Relaxed point defects in SiNaSr3S3 (P-1)

Each is one defect in a periodic cell, named by the atoms that it adds and removes. Nearby atoms may have rearranged, and its site needn't be the most stable one. Unless it was free, the lattice is the bulk crystal's, which may come from another functional.

One S vacancy (Na16S47Si16Sr48), relaxed in r2SCAN:
127
Lattice="11.2882 -7.3406 0.1772 -22.7142 -0.1318 -0.318 -5.034 2.7143 -20.9154" pbc="T T T"
Si -15.09 -3.126 -20.608
Si -19.582 -0.238 -20.573
Na -14.813 1.179 -20.578
Na -3.449 1.265 -20.543
Si -12.858 -3.999 -20.365
Si -3.752 -3.067 -20.424
Si -8.253 -0.165 -20.413
Si -1.526 -3.947 -20.196
Na -22.345 0.705 -20.238
Na -11.043 0.721 -20.116
Si -18.904 1.812 -19.552
Si -7.58 1.89 -19.392
Na -17.042 -0.678 -19.07
Na -5.719 -0.642 -18.942
Sr -13.386 -1.616 -18.444
Sr -1.991 -1.569 -18.272
Na -9.208 -2.722 -17.911
Na 2.173 -2.635 -17.76
S -3.6 0.729 -17.847
Sr -16.587 -4.288 -17.59
S -22.324 -0.514 -17.62
S -10.985 -0.461 -17.465
Sr -5.235 -4.216 -17.433
S -18.175 -1.871 -16.87
Sr -23.933 1.872 -16.933
Sr -12.538 1.943 -16.791
S -6.816 -1.824 -16.734
Sr -19.86 0.613 -16.446
Sr -8.506 0.669 -16.289
S -14.246 -3.045 -16.105
S -2.885 -3.013 -15.96
S -10.187 -4.245 -15.568
Sr -15.891 -0.606 -15.469
S 1.162 -4.179 -15.418
Sr -4.52 -0.518 -15.328
S -6.158 -5.463 -14.839
Sr -11.749 -1.783 -14.839
S 5.178 -5.395 -14.662
Sr -0.392 -1.709 -14.676
Sr -7.772 -3.016 -14.192
S -13.418 0.673 -14.237
Sr 3.579 -2.951 -14.029
S -2.052 0.741 -14.037
S -20.707 -0.588 -13.72
S -9.351 -0.524 -13.566
Sr -15.118 -4.293 -13.535
Sr -3.757 -4.223 -13.383
Sr -11.032 -5.473 -12.897
S -16.716 -1.827 -12.905
Sr 0.324 -5.409 -12.743
S -5.358 -1.766 -12.747
Sr -18.326 0.645 -12.332
S -12.662 -3.02 -12.245
Sr -6.967 0.708 -12.175
S -1.304 -2.957 -12.089
Sr -14.276 -0.568 -11.592
S -8.628 -4.236 -11.528
S 2.724 -4.172 -11.367
Sr -2.922 -0.502 -11.429
Sr -10.224 -1.767 -10.91
S -4.616 -5.457 -10.788
Sr 1.131 -1.7 -10.75
S 6.738 -5.39 -10.622
S -23.194 0.631 -10.436
Sr -17.588 -3.06 -10.303
S -11.839 0.697 -10.285
Sr -6.228 -2.992 -10.146
S -19.183 -0.589 -9.694
Sr -13.532 -4.254 -9.629
Sr -2.175 -4.188 -9.472
S -7.826 -0.523 -9.532
S -15.15 -1.802 -8.979
Sr -9.489 -5.467 -8.88
S -3.793 -1.736 -8.817
Sr 1.866 -5.403 -8.722
S -11.096 -2.994 -8.313
Sr -16.78 0.65 -8.324
S 0.26 -2.929 -8.155
Sr -5.424 0.715 -8.16
Sr -12.694 -0.536 -7.678
S -7.101 -4.234 -7.498
Sr -1.337 -0.469 -7.517
S 4.254 -4.169 -7.337
S -14.403 -5.494 -7.028
Sr -20.04 -1.811 -7.023
S -3.045 -5.429 -6.872
Sr -8.682 -1.746 -6.862
Sr -16.06 -3.041 -6.38
S -21.636 0.636 -6.392
Sr -4.702 -2.974 -6.221
S -10.281 0.7 -6.232
Sr -11.936 -4.235 -5.722
S -17.618 -0.578 -5.651
Sr -0.58 -4.17 -5.565
S -6.263 -0.511 -5.483
S -13.573 -1.762 -5.099
S -2.214 -1.694 -4.939
Sr -7.947 -5.435 -4.777
Sr 3.407 -5.368 -4.617
Sr -3.872 -6.674 -4.307
S -9.636 -2.95 -4.326
S 1.72 -2.885 -4.17
Sr 7.487 -6.606 -4.143
S -5.485 -4.302 -3.595
Sr -11.224 -0.525 -3.614
Sr 0.139 -0.452 -3.46
S 5.867 -4.238 -3.43
Na -18.623 -2.104 -3.316
S -12.86 -5.469 -3.192
Na -7.27 -2.051 -3.154
S -1.508 -5.407 -3.036
Sr -14.474 -3.166 -2.757
Sr -3.116 -3.1 -2.6
Na -10.733 -4.091 -2.095
Na 0.623 -4.044 -1.953
Si -8.84 -6.652 -1.629
Si 2.483 -6.584 -1.446
Na -5.513 -5.614 -1.037
Na 5.826 -5.532 -0.865
Si -14.961 -0.815 -0.778
Si -8.206 -4.585 -0.602
Si -12.714 -1.683 -0.604
Si -3.617 -0.744 -0.62
Na -13.013 -6.002 -0.496
Si 3.13 -4.508 -0.433
Si -1.375 -1.612 -0.441
Na -1.661 -5.95 -0.346
